Relaxed structures: Fm-3m CaSe(100) on F-43m BP(110)

5 cells of CaSe(100) on 6 of BP(110), with [031] along [001]; the film is strained by +2.6% and −3.3% in the plane and +0.3% along its normal. The learned potential PET-MAD placed the film on the substrate, for up to three pairs of terminations. DFT then relaxed up to 6 Å on each side of the interface, with the rest of the substrate held and the rest of the film rigid, and the same atoms of each slab alone.

The interface (84 B, 35 Ca, 84 P and 35 Se atoms), relaxed in r2SCAN+rVV10:
238
Lattice="0 9.0539 0 -9.6031 0 0 0 0 56" pbc="T T F"
P -6.402 1.087 6.99
P -3.201 1.087 6.99
P 0.001 1.087 6.99
P -6.402 5.614 6.99
P -3.201 5.614 6.99
P 0.001 5.614 6.99
B -8.002 2.029 7.46
B -4.801 2.029 7.46
B -1.599 2.029 7.46
B -8.002 6.556 7.46
B -4.801 6.556 7.46
B -1.599 6.556 7.46
B -6.402 0.004 8.708
B -3.201 0.004 8.708
B 0 0.004 8.708
P -8.002 3.427 8.731
P -4.801 3.427 8.731
P -1.6 3.427 8.731
B -6.402 4.531 8.708
B -3.201 4.531 8.708
B 0 4.531 8.708
P -8.002 7.954 8.731
P -4.801 7.954 8.731
P -1.6 7.954 8.731
P -6.401 1.128 10.328
P -3.2 1.128 10.328
P 0.001 1.128 10.328
B -8.002 2.262 10.341
B -4.801 2.262 10.341
B -1.599 2.262 10.341
P -6.401 5.655 10.328
P -3.2 5.655 10.328
P 0.001 5.655 10.328
B -8.002 6.789 10.341
B -4.801 6.789 10.341
B -1.599 6.789 10.341
B -6.402 0 11.935
B -3.201 0 11.935
B 0 0 11.935
P -8.003 3.395 11.935
P -4.802 3.395 11.935
P -1.601 3.395 11.935
B -6.402 4.527 11.935
B -3.201 4.527 11.935
B 0 4.527 11.935
P -8.003 7.922 11.935
P -4.802 7.922 11.935
P -1.601 7.922 11.935
P -6.402 1.132 13.535
P -3.201 1.132 13.535
P 0 1.132 13.535
B -8.003 2.264 13.535
B -4.802 2.264 13.535
B -1.601 2.264 13.535
P -6.402 5.659 13.535
P -3.201 5.659 13.535
P 0 5.659 13.535
B -8.003 6.79 13.535
B -4.802 6.79 13.535
B -1.601 6.79 13.535
B -6.402 0 15.136
B -3.201 0 15.136
B 0 0 15.136
P -8.003 3.395 15.136
P -4.802 3.395 15.136
P -1.601 3.395 15.136
B -6.402 4.527 15.136
B -3.201 4.527 15.136
B 0 4.527 15.136
P -8.003 7.922 15.136
P -4.802 7.922 15.136
P -1.601 7.922 15.136
P -6.402 1.132 16.736
P -3.201 1.132 16.736
P 0 1.132 16.736
B -8.003 2.264 16.736
B -4.802 2.264 16.736
B -1.601 2.264 16.736
P -6.402 5.659 16.736
P -3.201 5.659 16.736
P 0 5.659 16.736
B -8.003 6.79 16.736
B -4.802 6.79 16.736
B -1.601 6.79 16.736
B -6.402 0 18.337
B -3.201 0 18.337
B 0 0 18.337
P -8.003 3.395 18.337
P -4.802 3.395 18.337
P -1.601 3.395 18.337
B -6.402 4.527 18.337
B -3.201 4.527 18.337
B 0 4.527 18.337
P -8.003 7.922 18.337
P -4.802 7.922 18.337
P -1.601 7.922 18.337
P -6.402 1.132 19.937
P -3.201 1.132 19.937
P 0 1.132 19.937
B -8.003 2.264 19.937
B -4.802 2.264 19.937
B -1.601 2.264 19.937
P -6.402 5.659 19.937
P -3.201 5.659 19.937
P 0 5.659 19.937
B -8.003 6.79 19.937
B -4.802 6.79 19.937
B -1.601 6.79 19.937
B -6.402 0 21.538
B -3.201 0 21.538
B 0 0 21.538
P -8.003 3.395 21.538
P -4.802 3.395 21.538
P -1.601 3.395 21.538
B -6.402 4.527 21.538
B -3.201 4.527 21.538
B 0 4.527 21.538
P -8.003 7.922 21.538
P -4.802 7.922 21.538
P -1.601 7.922 21.538
P -6.403 1.133 23.141
P -3.2 1.134 23.138
P 0.001 1.135 23.14
B -8.002 2.267 23.147
B -4.802 2.265 23.136
B -1.6 2.266 23.138
P -6.403 5.659 23.141
P -3.202 5.662 23.139
P 0.001 5.658 23.143
B -8.004 6.792 23.141
B -4.803 6.792 23.142
B -1.599 6.792 23.14
B -9.602 0.001 24.735
P -4.801 3.386 24.745
P -1.605 3.392 24.746
B -6.399 4.52 24.738
B -3.203 4.522 24.731
B -0.002 4.517 24.741
P -1.596 7.92 24.747
B -6.407 9.044 24.736
B -3.198 9.044 24.729
P -8 3.392 24.766
P -8.009 7.917 24.752
P -4.801 7.922 24.751
P -3.197 1.139 26.347
B -4.801 2.235 26.334
B -1.612 2.263 26.343
P -6.401 5.7 26.345
B -1.591 6.792 26.346
P -6.404 1.138 26.362
P -0.007 1.166 26.353
B -7.999 2.258 26.382
P -3.193 5.684 26.352
P -0.008 5.669 26.36
B -8.011 6.782 26.354
B -4.798 6.792 26.354
B -6.394 4.306 27.598
B -3.199 4.26 27.597
B -6.4 8.783 27.63
B -3.191 8.81 27.65
B -0.005 8.822 27.616
B -0.019 4.296 27.679
P -4.809 3.332 28.018
P -1.616 3.298 28.092
P -7.989 3.377 28.085
P -4.789 7.848 28.106
P -1.584 7.849 28.081
P -8.023 7.857 28.069
Se -8.597 1.021 31.103
Se -0.894 4.713 31.113
Ca -9.528 7.384 31.133
Ca -1.865 2 31.191
Ca -7.617 3.723 31.246
Se -6.648 6.432 31.197
Se -2.85 8.353 31.222
Ca -5.697 0.125 31.302
Se -4.739 2.86 31.291
Ca -3.814 5.616 31.283
Ca -8.604 1.041 34.123
Se -1.851 1.976 34.146
Ca -0.896 4.686 34.13
Ca -6.679 6.47 34.144
Se -9.549 7.389 34.124
Se -5.722 0.14 34.179
Ca -4.74 2.864 34.179
Se -7.64 3.752 34.163
Se -3.773 5.592 34.17
Ca -2.813 8.315 34.155
Ca -5.707 0.148 37.109
Se -8.588 1.054 37.109
Ca -1.866 1.959 37.109
Se -4.747 2.865 37.109
Ca -7.628 3.77 37.109
Se -0.905 4.675 37.109
Ca -3.786 5.581 37.109
Se -6.667 6.486 37.109
Ca -9.548 7.392 37.109
Se -2.826 8.297 37.109
Se -5.707 0.148 40.08
Ca -8.588 1.054 40.08
Se -1.866 1.959 40.08
Ca -4.747 2.865 40.08
Se -7.628 3.77 40.08
Ca -0.905 4.675 40.08
Se -3.786 5.581 40.08
Ca -6.667 6.486 40.08
Se -9.548 7.392 40.08
Ca -2.826 8.297 40.08
Ca -5.707 0.148 43.05
Se -8.588 1.054 43.05
Ca -1.866 1.959 43.05
Se -4.747 2.865 43.05
Ca -7.628 3.77 43.05
Se -0.905 4.675 43.05
Ca -3.786 5.581 43.05
Se -6.667 6.486 43.05
Ca -9.548 7.392 43.05
Se -2.826 8.297 43.05
Se -5.706 0.15 45.993
Ca -8.579 1.054 46.031
Se -1.865 1.961 45.993
Ca -4.738 2.865 46.031
Se -7.627 3.772 45.993
Ca -0.897 4.676 46.031
Se -3.785 5.583 45.993
Ca -6.658 6.486 46.031
Se -9.547 7.393 45.993
Ca -2.817 8.297 46.031
Ca -5.702 0.148 48.89
Ca -1.86 1.959 48.89
Ca -7.622 3.77 48.89
Ca -3.781 5.581 48.89
Ca -9.543 7.392 48.89
Se -8.583 1.054 49.008
Se -4.742 2.865 49.008
Se -0.901 4.676 49.008
Se -6.663 6.486 49.008
Se -2.822 8.297 49.008

The strained slab of Fm-3m CaSe(100) alone (35 Ca and 35 Se atoms), relaxed in r2SCAN+rVV10:
70
Lattice="0 9.0539 0 -9.6031 0 0 0 0 32" pbc="T T F"
Se -8.591 1.054 7.074
Se -4.75 2.866 7.074
Se -0.909 4.676 7.074
Se -6.669 6.485 7.073
Se -2.83 8.297 7.074
Ca -5.705 0.147 7.191
Ca -1.868 1.958 7.193
Ca -7.628 3.768 7.191
Ca -3.789 5.58 7.192
Ca -9.548 7.391 7.193
Ca -8.592 1.053 10.045
Ca -4.753 2.864 10.045
Ca -0.91 4.675 10.045
Ca -6.671 6.487 10.045
Ca -2.829 8.297 10.046
Se -5.713 0.149 10.088
Se -1.872 1.959 10.088
Se -7.632 3.771 10.087
Se -3.792 5.582 10.088
Se -9.555 7.392 10.086
Ca -5.713 0.15 13.028
Se -8.594 1.055 13.028
Ca -1.872 1.961 13.028
Se -4.753 2.866 13.028
Ca -7.634 3.772 13.028
Se -0.912 4.677 13.028
Ca -3.793 5.582 13.028
Se -6.674 6.488 13.028
Ca -9.555 7.393 13.028
Se -2.832 8.298 13.028
Se -5.713 0.15 15.998
Ca -8.594 1.055 15.998
Se -1.872 1.961 15.998
Ca -4.753 2.866 15.998
Se -7.634 3.772 15.998
Ca -0.912 4.677 15.998
Se -3.793 5.582 15.998
Ca -6.674 6.488 15.998
Se -9.555 7.393 15.998
Ca -2.832 8.298 15.998
Ca -5.713 0.15 18.968
Se -8.594 1.055 18.968
Ca -1.872 1.961 18.968
Se -4.753 2.866 18.968
Ca -7.634 3.772 18.968
Se -0.912 4.677 18.968
Ca -3.793 5.582 18.968
Se -6.674 6.488 18.968
Ca -9.555 7.393 18.968
Se -2.832 8.298 18.968
Se -5.712 0.152 21.911
Ca -8.586 1.056 21.949
Se -1.871 1.963 21.911
Ca -4.744 2.866 21.949
Se -7.633 3.773 21.911
Ca -0.903 4.677 21.949
Se -3.792 5.584 21.911
Ca -6.665 6.488 21.949
Se -9.554 7.395 21.911
Ca -2.824 8.299 21.949
Ca -5.708 0.15 24.808
Ca -1.867 1.961 24.808
Ca -7.629 3.772 24.808
Ca -3.787 5.582 24.808
Ca -9.549 7.393 24.808
Se -8.59 1.056 24.927
Se -4.749 2.866 24.927
Se -0.907 4.677 24.927
Se -6.669 6.488 24.927
Se -2.828 8.299 24.927
